Relaxed point defects in Mg3ZnN (Pm-3m)

Each is one defect in a periodic cell, named by the atoms that it adds and removes. Nearby atoms may have rearranged, and its site needn't be the most stable one. Unless it was free, the lattice is the bulk crystal's, which may come from another functional.

One Zn vacancy (Mg30N10Zn9), relaxed in r2SCAN:
49
Lattice="8.4961 0 -4.2481 4.2481 0 8.4961 0 -8.4961 4.2481" pbc="T T T"
Mg 8.496 -2.174 -2.075
Mg 6.327 -0.001 -2.064
Mg 6.329 -6.324 0
Zn 8.496 -4.253 0.003
Zn 4.248 -4.248 0
Mg 6.366 -2.129 0.004
Zn 4.244 -0.001 0.011
Zn 8.483 -0.006 -0.007
N 2.105 -6.393 2.149
Mg 4.249 -6.36 2.122
N 6.392 -6.396 2.103
Mg 2.129 -4.247 2.117
Mg 6.372 -4.247 2.13
N 2.103 -2.102 2.104
Mg 4.251 -2.12 2.133
N 6.371 -2.127 2.126
Mg 8.494 -2.126 2.112
N 10.644 -2.1 2.143
Mg 6.372 0 2.124
Mg 10.564 0.001 2.076
Mg 8.495 -6.327 2.169
Mg 2.18 -0.001 2.172
Mg 10.624 -6.353 4.249
Mg 2.171 -6.329 4.25
Zn 4.251 -4.248 4.246
Zn 8.493 -4.248 4.25
Mg 10.573 -2.167 4.246
Mg 2.121 -2.143 4.248
Mg 6.386 -2.126 4.246
Mg 6.358 -6.37 4.251
Mg 4.249 -2.169 6.327
N 10.639 -2.103 6.347
N 2.1 -6.396 6.353
Mg 4.25 -6.37 6.384
N 6.373 -6.37 6.37
Mg 8.493 -6.377 6.363
N 10.641 -6.394 6.392
Mg 2.124 -4.248 6.372
Mg 6.372 -4.249 6.366
Mg 10.615 -4.249 6.379
N 6.352 -2.1 6.393
Mg 8.495 -2.136 6.374
Zn 4.261 -8.49 8.503
Zn 8.5 -8.495 8.486
Mg 6.378 -6.367 8.493
Zn 4.248 -4.243 8.493
Mg 6.415 -2.172 8.496
Mg 6.417 -8.495 10.56
Mg 4.249 -6.322 10.572
